Relaxed crystal structures

CrOF3 (P41), relaxed in r2SCAN+U+rVV10:
{"group": "P4_1", "cell": {"a": 5.093, "c": 8.786}, "sites": [["Cr", "4a", 0.0712, 0.3932, 0], ["O", "4a", 0.1843, 0.5748, 0.4117], ["F", "4a", 0.0664, 0.8164, 0.6619], ["F", "4a", 0.0727, 0.6585, 0.1243], ["F", "4a", 0.2996, 0.5608, 0.8761]]}

Cr(HF2)3 (R-3), relaxed in r2SCAN+U+rVV10:
{"group": "R-3", "cell": {"a": 8.792, "c": 4.738}, "sites": [["Cr", "3a", 0, 0, 0], ["H", "9d", 0.5, 0, 0.5], ["F", "18f", 0.1999, 0.1475, 0.2278]]}

Li4Cr5F30 (P-1), relaxed in r2SCAN+U+rVV10:
{"group": "P-1", "cell": {"a": 4.794, "b": 5.164, "c": 17.779, "alpha": 92.45, "beta": 97.67, "gamma": 89.69}, "sites": [["Cr", "1a", 0, 0, 0], ["Cr", "2i", 0.5985, 0.6007, 0.1968], ["Cr", "2i", 0.1994, 0.2009, 0.4005], ["Li", "2i", 0.0998, 0.1035, 0.2036], ["Li", "2i", 0.6998, 0.6996, 0.3983], ["F", "2i", 0.1324, 0.2843, 0.9721], ["F", "2i", 0.7163, 0.166, 0.0278], ["F", "2i", 0.1843, 0.0538, 0.091], ["F", "2i", 0.7594, 0.8889, 0.1716], ["F", "2i", 0.4445, 0.3138, 0.2247], ["F", "2i", 0.3142, 0.7872, 0.2255], ["F", "2i", 0.8891, 0.4166, 0.1709], ["F", "2i", 0.7763, 0.6482, 0.2897], ["F", "2i", 0.4202, 0.5552, 0.1071], ["F", "2i", 0.3534, 0.4872, 0.3745], ["F", "2i", 0.0442, 0.9138, 0.4255], ["F", "2i", 0.9106, 0.3841, 0.4274], ["F", "2i", 0.4868, 0.017, 0.3729], ["F", "2i", 0.3795, 0.2478, 0.4927], ["F", "2i", 0.0175, 0.1544, 0.3081]]}

LiCrF6 (P-1), relaxed in r2SCAN+U+rVV10:
{"group": "P-1", "cell": {"a": 7.028, "b": 7.03, "c": 10.93, "alpha": 87.38, "beta": 104.69, "gamma": 85.71}, "sites": [["Cr", "1a", 0, 0, 0], ["Li", "1d", 0.5, 0, 0], ["Li", "2i", 0.1665, -0.004, 0.3307], ["Li", "2i", 0.667, 0.5077, 0.3513], ["Cr", "2i", 0.6675, 0.0005, 0.332], ["Cr", "2i", 0.1604, 0.4987, 0.3226], ["F", "2i", 0.2207, 0.0663, 0.9599], ["F", "2i", 0.9566, 0.2265, 0.0448], ["F", "2i", 0.1441, 0.93, 0.1574], ["F", "2i", 0.8803, 0.0619, 0.2902], ["F", "2i", 0.4546, 0.9387, 0.3739], ["F", "2i", 0.6239, 0.2378, 0.3745], ["F", "2i", 0.7024, 0.7629, 0.2853], ["F", "2i", 0.8129, 0.9346, 0.4866], ["F", "2i", 0.5256, 0.0688, 0.1744], ["F", "2i", 0.3793, 0.5613, 0.2819], ["F", "2i", 0.9469, 0.4326, 0.3693], ["F", "2i", 0.1258, 0.732, 0.3754], ["F", "2i", 0.2073, 0.2607, 0.2822], ["F", "2i", 0.3068, 0.4297, 0.4782], ["F", "2i", 0.0168, 0.5649, 0.1745]]}

LiCrF6 (P-1), relaxed in r2SCAN+U+rVV10:
{"group": "P-1", "cell": {"a": 7.016, "b": 8.594, "c": 9.687, "alpha": 107.37, "beta": 89.29, "gamma": 109.05}, "sites": [["Cr", "1b", 0, 0, 0.5], ["Li", "1f", 0.5, 0, 0.5], ["Li", "2i", 0.831, 0.6424, 0.1683], ["Li", "2i", 0.1835, 0.3456, 0.3536], ["Cr", "2i", 0.3377, 0.6643, 0.1653], ["Cr", "2i", 0.6619, 0.3153, 0.3218], ["F", "2i", 0.5742, 0.6633, 0.2311], ["F", "2i", 0.101, 0.6672, 0.1044], ["F", "2i", 0.3702, 0.8636, 0.3035], ["F", "2i", 0.2906, 0.4569, 0.0319], ["F", "2i", 0.4636, 0.7678, 0.0489], ["F", "2i", 0.2162, 0.5508, 0.285], ["F", "2i", 0.9035, 0.3234, 0.3877], ["F", "2i", 0.4248, 0.3187, 0.2607], ["F", "2i", 0.6995, 0.5192, 0.4541], ["F", "2i", 0.6264, 0.1185, 0.1963], ["F", "2i", 0.7873, 0.4284, 0.202], ["F", "2i", 0.5423, 0.2137, 0.4497], ["F", "2i", 0.2344, 0.0021, 0.5615], ["F", "2i", 0.0373, 0.2015, 0.6369], ["F", "2i", 0.1208, 0.1112, 0.3782]]}

LiCrF6 (Pna21), relaxed in r2SCAN+U+rVV10:
{"group": "Pna2_1", "cell": {"a": 9.635, "b": 4.547, "c": 8.529}, "sites": [["Cr", "4a", 0.1274, 0.0085, 0], ["Li", "4a", 0.1417, 0.0009, 0.3421], ["F", "4a", 0.2761, 0.236, 0.9905], ["F", "4a", 0.0582, 0.2244, 0.1517], ["F", "4a", 0.0412, 0.2261, 0.8575], ["F", "4a", 0.2005, 0.7898, 0.1531], ["F", "4a", 0.9767, 0.7872, 0.9986], ["F", "4a", 0.2062, 0.7835, 0.8576]]}

Li4Cr5F30 (P-1), relaxed in r2SCAN+U+rVV10:
{"group": "P-1", "cell": {"a": 4.826, "b": 5.159, "c": 18.02, "alpha": 96.95, "beta": 97.58, "gamma": 90.09}, "sites": [["Cr", "1a", 0, 0, 0], ["Cr", "2i", 0.5995, 0.6544, 0.195], ["Cr", "2i", 0.2016, 0.2407, 0.4011], ["Li", "2i", 0.0997, 0.1613, 0.2029], ["Li", "2i", 0.7028, 0.7412, 0.3976], ["F", "2i", 0.1293, 0.2783, 0.972], ["F", "2i", 0.7181, 0.1707, 0.028], ["F", "2i", 0.1845, 0.0805, 0.09], ["F", "2i", 0.7653, 0.9368, 0.1719], ["F", "2i", 0.4407, 0.3737, 0.2206], ["F", "2i", 0.317, 0.8495, 0.2223], ["F", "2i", 0.8894, 0.4639, 0.1705], ["F", "2i", 0.7695, 0.7216, 0.2883], ["F", "2i", 0.4281, 0.5868, 0.1052], ["F", "2i", 0.3595, 0.94, 0.377], ["F", "2i", 0.0426, 0.5417, 0.4244], ["F", "2i", 0.913, 0.0721, 0.4266], ["F", "2i", 0.4885, 0.4102, 0.3752], ["F", "2i", 0.3742, 0.2483, 0.4933], ["F", "2i", 0.0281, 0.2304, 0.3084]]}

NaCrF6 (P-1), relaxed in r2SCAN+U+rVV10:
{"group": "P-1", "cell": {"a": 4.952, "b": 4.966, "c": 5.525, "alpha": 63.42, "beta": 64.17, "gamma": 61.02}, "sites": [["Na", "1a", 0, 0, 0], ["Cr", "1h", 0.5, 0.5, 0.5], ["F", "2i", 0.1437, 0.7056, 0.7173], ["F", "2i", 0.2856, 0.557, 0.2864], ["F", "2i", 0.4395, 0.1296, 0.7199]]}

CrSiF6 (P-1), relaxed in r2SCAN+U+rVV10:
{"group": "P-1", "cell": {"a": 4.749, "b": 5.111, "c": 4.891, "alpha": 115.37, "beta": 119.11, "gamma": 90.56}, "sites": [["Si", "1a", 0, 0, 0], ["Cr", "1e", 0.5, 0.5, 0], ["F", "2i", 0.0903, 0.2216, 0.8564], ["F", "2i", 0.7816, 0.2322, 0.1331], ["F", "2i", 0.3458, 0.2076, 0.4049]]}

NaCrF6 (Pnma), relaxed in r2SCAN+U+rVV10:
{"group": "Pnma", "cell": {"a": 9.32, "b": 5.812, "c": 7.442}, "sites": [["Na", "4c", 0.0016, 0.25, 0.1625], ["Cr", "4c", 0.2283, 0.25, 0.6168], ["F", "4c", 0.1676, 0.25, 0.3934], ["F", "4c", 0.3014, 0.25, 0.8271], ["F", "8d", 0.103, 0.0336, 0.6721], ["F", "8d", 0.1416, 0.5358, 0.0503]]}

NaCrF6 (P42/mcm), relaxed in r2SCAN+U+rVV10:
{"group": "P4_2/mcm", "cell": {"a": 4.674, "c": 8.819}, "sites": [["Cr", "2a", 0, 0, 0], ["Na", "2d", 0.5, 0.5, 0.25], ["F", "8o", 0.1907, 0.1907, 0.1391], ["F", "4j", 0.27, 0.27, 0.5]]}
